Relaxed structures: Ta2VFe3

One point defect at a time was put into Ta2VFe3: Fe vacancy; Ta vacancy. The perfect cell has 36 atoms. Its lattice was held, and the atoms relaxed.

A neutral Fe vacancy in Ta2VFe3 (P63/mmc), 36-atom cell, spin-polarized, relaxed in r2SCAN (doubtful):
{"group": "C2", "cell": {"a": 14.683, "b": 8.477, "c": 9.345, "beta": 121.58}, "sites": [["Fe", "2b", 0, 0.747, 0.5], ["Fe", "4c", 0.0804, 0.5027, 0.4957], ["Fe", "4c", 0.0805, 0.8161, 0.0007], ["Fe", "4c", 0.0852, 0.0031, 0.4999], ["Fe", "4c", 0.0878, 0.3313, 0.9994], ["Fe", "4c", 0.1645, 0.2491, 0.4944], ["Fe", "4c", 0.1665, 0.0859, 0.0003], ["Fe", "4c", 0.2485, 0.329, 0.999], ["Fe", "4c", 0.25, 0.5037, 0.4961], ["Ta", "4c", 0.0618, 0.2508, 0.6874], ["Ta", "4c", 0.0621, 0.0843, 0.186], ["Ta", "4c", 0.1065, 0.7539, 0.3183], ["Ta", "4c", 0.1068, 0.5829, 0.8098], ["Ta", "4c", 0.2307, 0.7503, 0.6892], ["Ta", "4c", 0.2334, 0.5831, 0.19], ["V", "4c", 0.0761, 0.4254, 0.2288], ["V", "4c", 0.0831, 0.9151, 0.7529], ["V", "4c", 0.2489, 0.9154, 0.25]]}

A neutral Fe vacancy in Ta2VFe3 (P63/mmc), 36-atom cell, spin-polarized, relaxed in PBEsol (doubtful):
{"group": "C2", "cell": {"a": 14.557, "b": 8.404, "c": 9.021, "beta": 122.54}, "sites": [["Fe", "2a", 0, 0.9117, 0], ["Fe", "4c", 0.0785, 0.9826, 0.5002], ["Fe", "4c", 0.0805, 0.6697, 0.9955], ["Fe", "4c", 0.0864, 0.1693, 0.0017], ["Fe", "4c", 0.087, 0.4959, 0.5004], ["Fe", "4c", 0.1632, 0.2514, 0.5007], ["Fe", "4c", 0.1654, 0.4136, 0.9955], ["Fe", "4c", 0.2471, 0.4954, 0.4995], ["Fe", "4c", 0.2495, 0.6697, 0.9939], ["Ta", "4c", 0.0623, 0.4185, 0.1895], ["Ta", "4c", 0.0635, 0.2533, 0.691], ["Ta", "4c", 0.103, 0.921, 0.8081], ["Ta", "4c", 0.1062, 0.7504, 0.309], ["Ta", "4c", 0.2308, 0.9175, 0.1887], ["Ta", "4c", 0.2327, 0.75, 0.6892], ["V", "4c", 0.0758, 0.5916, 0.7285], ["V", "4c", 0.0851, 0.0835, 0.2566], ["V", "4c", 0.2482, 0.0832, 0.7457]]}

A neutral Ta vacancy in Ta2VFe3 (P63/mmc), 36-atom cell, spin-polarized, relaxed in r2SCAN (doubtful):
{"group": "R3", "cell": {"a": 8.477, "c": 23.884}, "sites": [["Fe", "9b", 0.0004, 0.4957, 0.75], ["Fe", "9b", 0.0004, 0.8389, 0.2504], ["Fe", "9b", 0.0032, 0.8396, 0.5826], ["Fe", "9b", 0.1624, 0.3334, 0.7504], ["Fe", "9b", 0.1627, 0.3344, 0.4167], ["Fe", "9b", 0.1638, 0.1614, 0.917], ["Ta", "3a", 0, 0, 0.0211], ["Ta", "3a", 0, 0, 0.1455], ["Ta", "3a", 0, 0, 0.4728], ["Ta", "3a", 0, 0, 0.6877], ["Ta", "3a", 0, 0, 0.8132], ["Ta", "9b", 0.0004, 0.3273, 0.3135], ["Ta", "9b", 0.0012, 0.3341, 0.1878], ["V", "9b", 0.0001, 0.6686, 0.3337], ["V", "9b", 0.0004, 0.6662, 0.4999]]}

A neutral Ta vacancy in Ta2VFe3 (P63/mmc), 36-atom cell, spin-polarized, relaxed in PBEsol:
{"group": "R3", "cell": {"a": 8.404, "c": 22.816}, "sites": [["Fe", "9b", 0.0009, 0.8419, 0.4163], ["Fe", "9b", 0.0022, 0.8402, 0.7497], ["Fe", "9b", 0.0038, 0.4958, 0.5829], ["Fe", "9b", 0.1602, 0.1579, 0.0845], ["Fe", "9b", 0.1632, 0.3379, 0.2495], ["Fe", "9b", 0.1632, 0.3334, 0.5825], ["Ta", "3a", 0, 0, 0.2027], ["Ta", "3a", 0, 0, 0.5199], ["Ta", "3a", 0, 0, 0.647], ["Ta", "3a", 0, 0, 0.8536], ["Ta", "3a", 0, 0, 0.9808], ["Ta", "9b", 0.0003, 0.3213, 0.3516], ["Ta", "9b", 0.0083, 0.3391, 0.8119], ["V", "9b", 0.0002, 0.668, 0.4988], ["V", "9b", 0.001, 0.6674, 0]]}
